Relaxed structures: Pt(111) on BaO-ended BaSnO3(001) (cubic perovskite structure)

The metal film is strained to fit the substrate, and the learned potential PET-MAD placed it. DFT then relaxed the substrate's upper half and the film's two nearest planes, with the rest of the film rigid.

The substrate's slab alone (12 Ba, 36 O and 12 Sn atoms), relaxed in r2SCAN+rVV10:
60
Lattice="-8.2366 0 0 -4.1183 -12.3549 0 0 0 26.9831" pbc="T T F"
Sn -10.296 -10.296 5.517
O -8.236 -10.296 5.5
Sn -6.177 -10.296 5.517
O -4.118 -10.296 5.5
O -10.295 -8.237 5.5
O -6.177 -8.237 5.5
O -8.236 -6.178 5.5
Sn -6.177 -6.178 5.517
O -4.118 -6.178 5.5
Sn -2.059 -6.178 5.517
O -6.177 -4.119 5.5
O -2.059 -4.119 5.5
O -8.236 -2.059 5.5
Sn -6.177 -2.059 5.517
O -4.118 -2.059 5.5
Sn -2.059 -2.059 5.517
O -6.177 0 5.5
O -2.059 0 5.5
O -10.296 -10.296 7.528
O -6.178 -10.296 7.528
Ba -8.237 -8.237 7.528
Ba -4.118 -8.237 7.528
O -6.177 -6.177 7.528
O -2.059 -6.177 7.528
Ba -8.237 -4.118 7.528
Ba -4.118 -4.118 7.528
O -6.177 -2.059 7.528
O -2.059 -2.059 7.528
Ba -4.118 0 7.528
Ba 0 0 7.528
Sn -10.296 -10.296 9.621
O -8.237 -10.296 9.592
Sn -6.178 -10.296 9.621
O -4.118 -10.296 9.592
O -10.296 -8.237 9.592
O -6.177 -8.237 9.592
O -8.237 -6.178 9.592
Sn -6.177 -6.178 9.621
O -4.118 -6.178 9.592
Sn -2.059 -6.178 9.621
O -6.178 -4.118 9.592
O -2.059 -4.118 9.592
O -8.237 -2.059 9.592
Sn -6.178 -2.059 9.621
O -4.118 -2.059 9.592
Sn -2.059 -2.059 9.621
O -6.177 0 9.592
O -2.059 0 9.592
Ba -8.237 -8.237 11.535
Ba -4.119 -8.237 11.535
Ba -8.237 -4.119 11.535
Ba -4.119 -4.119 11.535
Ba -4.119 -0.001 11.535
Ba 0 -0.001 11.535
O -10.296 -10.295 11.656
O -6.177 -10.295 11.656
O -6.177 -6.177 11.656
O -2.059 -6.177 11.656
O -6.177 -2.059 11.656
O -2.059 -2.059 11.656

The strained film alone (60 Pt atoms), relaxed in r2SCAN+rVV10:
60
Lattice="-8.2366 0 0 -4.1183 -12.3549 0 0 0 26.9831" pbc="T T F"
Pt -10.372 -12.172 13.973
Pt -7.626 -12.172 13.973
Pt -4.881 -12.172 13.973
Pt -8.999 -9.701 13.973
Pt -6.253 -9.701 13.973
Pt -3.508 -9.701 13.973
Pt -10.372 -7.23 13.973
Pt -7.626 -7.23 13.973
Pt -4.881 -7.23 13.973
Pt -8.999 -4.759 13.973
Pt -6.253 -4.759 13.973
Pt -3.508 -4.759 13.973
Pt -7.626 -2.288 13.973
Pt -4.881 -2.288 13.973
Pt -2.135 -2.288 13.973
Pt -10.359 -10.575 16.224
Pt -7.613 -10.575 16.224
Pt -4.868 -10.575 16.224
Pt -8.986 -8.104 16.224
Pt -6.241 -8.104 16.224
Pt -3.495 -8.104 16.224
Pt -7.613 -5.633 16.224
Pt -4.868 -5.633 16.224
Pt -2.122 -5.633 16.224
Pt -8.986 -3.162 16.224
Pt -6.241 -3.162 16.224
Pt -3.495 -3.162 16.224
Pt -7.613 -0.691 16.224
Pt -4.868 -0.691 16.224
Pt -2.122 -0.691 16.224
Pt -11.727 -11.419 18.438
Pt -8.982 -11.419 18.438
Pt -6.236 -11.419 18.438
Pt -10.354 -8.948 18.438
Pt -7.609 -8.948 18.438
Pt -4.863 -8.948 18.438
Pt -8.982 -6.478 18.438
Pt -6.236 -6.478 18.438
Pt -3.491 -6.478 18.438
Pt -7.609 -4.006 18.438
Pt -4.863 -4.006 18.438
Pt -2.118 -4.006 18.438
Pt -6.236 -1.536 18.438
Pt -3.491 -1.536 18.438
Pt -0.745 -1.536 18.438
Pt -10.354 -12.243 20.704
Pt -7.609 -12.243 20.704
Pt -4.863 -12.243 20.704
Pt -8.982 -9.772 20.704
Pt -6.236 -9.772 20.704
Pt -3.491 -9.772 20.704
Pt -10.354 -7.301 20.704
Pt -7.609 -7.301 20.704
Pt -4.863 -7.301 20.704
Pt -8.982 -4.83 20.704
Pt -6.236 -4.83 20.704
Pt -3.491 -4.83 20.704
Pt -7.609 -2.359 20.704
Pt -4.863 -2.359 20.704
Pt -2.118 -2.359 20.704
